Relaxed structures: monolayer ZrSe3 on Ti3C2Cl2

The learned potential PET-MAD placed the sheet on the contact. DFT then relaxed the sheet and the contact's outer planes.

The sheet on a slab of the contact (C28Cl28Se36Ti42Zr12), relaxed in r2SCAN+rVV10:
146
Lattice="0 5.4483 0 -22.5664 0 0 0 0 31.7282" pbc="T T F"
Cl -19.343 0 7.07
Cl -16.119 0 7.07
Cl -12.895 0 7.07
Cl -9.671 0 7.07
Cl -6.447 0 7.07
Cl -3.224 0 7.07
Cl 0 0 7.07
Cl -20.954 2.724 7.07
Cl -17.731 2.724 7.07
Cl -14.507 2.724 7.07
Cl -11.283 2.724 7.07
Cl -8.059 2.724 7.07
Cl -4.836 2.724 7.07
Cl -1.612 2.724 7.07
Ti -19.343 1.816 8.765
Ti -16.119 1.816 8.765
Ti -12.895 1.816 8.765
Ti -9.671 1.816 8.765
Ti -6.447 1.816 8.765
Ti -3.224 1.816 8.765
Ti 0 1.816 8.765
Ti -20.954 4.54 8.765
Ti -17.731 4.54 8.765
Ti -14.507 4.54 8.765
Ti -11.283 4.54 8.765
Ti -8.059 4.54 8.765
Ti -4.836 4.54 8.765
Ti -1.612 4.54 8.765
C -20.954 0.908 9.785
C -17.731 0.908 9.785
C -14.507 0.908 9.785
C -11.283 0.908 9.785
C -8.059 0.908 9.785
C -4.836 0.908 9.785
C -1.612 0.908 9.785
C -19.343 3.632 9.785
C -16.119 3.632 9.785
C -12.895 3.632 9.785
C -9.671 3.632 9.785
C -6.447 3.632 9.785
C -3.224 3.632 9.785
C 0 3.632 9.785
Ti -20.954 2.723 11.052
Ti -17.731 2.723 11.052
Ti -14.507 2.723 11.052
Ti -11.283 2.723 11.051
Ti -8.059 2.723 11.05
Ti -4.835 2.723 11.05
Ti -1.612 2.723 11.051
Ti -19.343 5.447 11.052
Ti -16.119 5.447 11.052
Ti -12.895 5.447 11.051
Ti -9.671 5.447 11.051
Ti -6.447 5.447 11.05
Ti -3.223 5.447 11.051
Ti 0 5.447 11.051
C -19.343 1.812 12.318
C -16.119 1.812 12.318
C -12.894 1.812 12.317
C -9.671 1.812 12.316
C -6.447 1.812 12.316
C -3.224 1.812 12.317
C 0 1.812 12.318
C -20.954 4.536 12.318
C -17.731 4.536 12.319
C -14.507 4.536 12.318
C -11.283 4.537 12.316
C -8.059 4.537 12.315
C -4.835 4.537 12.315
C -1.611 4.537 12.316
Ti -20.955 0.91 13.338
Ti -17.73 0.911 13.338
Ti -14.506 0.91 13.338
Ti -11.282 0.909 13.337
Ti -8.059 0.908 13.337
Ti -4.836 0.908 13.337
Ti -1.612 0.909 13.337
Ti -19.343 3.633 13.34
Ti -16.118 3.633 13.34
Ti -12.894 3.634 13.337
Ti -9.671 3.635 13.334
Ti -6.447 3.636 13.333
Ti -3.224 3.635 13.335
Ti -0.001 3.634 13.338
Cl -22.564 0.009 15.031
Cl -19.341 0.009 15.025
Cl -16.12 0.009 15.026
Cl -12.897 0.009 15.032
Cl -9.673 0.009 15.039
Cl -6.447 0.009 15.041
Cl -3.221 0.009 15.038
Cl -20.96 2.733 15.038
Cl -17.73 2.733 15.043
Cl -14.5 2.733 15.037
Cl -11.275 2.733 15.024
Cl -8.056 2.733 15.015
Cl -4.84 2.733 15.016
Cl -1.619 2.733 15.026
Se -19.572 1.559 18.384
Se -15.811 1.559 18.384
Se -12.05 1.559 18.389
Se -8.289 1.559 18.394
Se -4.528 1.559 18.394
Se -0.767 1.559 18.389
Se -19.572 3.909 18.382
Se -15.812 3.908 18.383
Se -12.051 3.91 18.387
Se -8.29 3.911 18.392
Se -4.527 3.91 18.391
Se -0.766 3.909 18.386
Zr -21.451 2.735 20.017
Zr -17.692 2.735 20.015
Zr -13.932 2.735 20.017
Zr -10.171 2.736 20.02
Zr -6.408 2.736 20.022
Zr -2.646 2.736 20.02
Se -21.452 0.011 20.978
Se -17.692 0.011 20.977
Se -13.931 0.011 20.978
Se -10.17 0.012 20.981
Se -6.408 0.012 20.983
Se -2.647 0.012 20.981
Se -19.571 2.736 21.999
Se -15.813 2.736 22
Se -12.053 2.736 22.002
Se -8.29 2.736 22.004
Se -4.527 2.736 22.004
Se -0.765 2.736 22.002
Zr -19.572 0.012 22.962
Zr -15.812 0.012 22.962
Zr -12.051 0.012 22.964
Zr -8.29 0.012 22.966
Zr -4.527 0.012 22.966
Zr -0.766 0.012 22.964
Se -21.451 1.187 24.593
Se -17.692 1.187 24.592
Se -13.932 1.187 24.594
Se -10.171 1.188 24.596
Se -6.408 1.188 24.596
Se -2.645 1.188 24.595
Se -21.451 4.287 24.596
Se -17.692 4.287 24.595
Se -13.932 4.287 24.596
Se -10.171 4.287 24.598
Se -6.408 4.287 24.599
Se -2.646 4.287 24.598
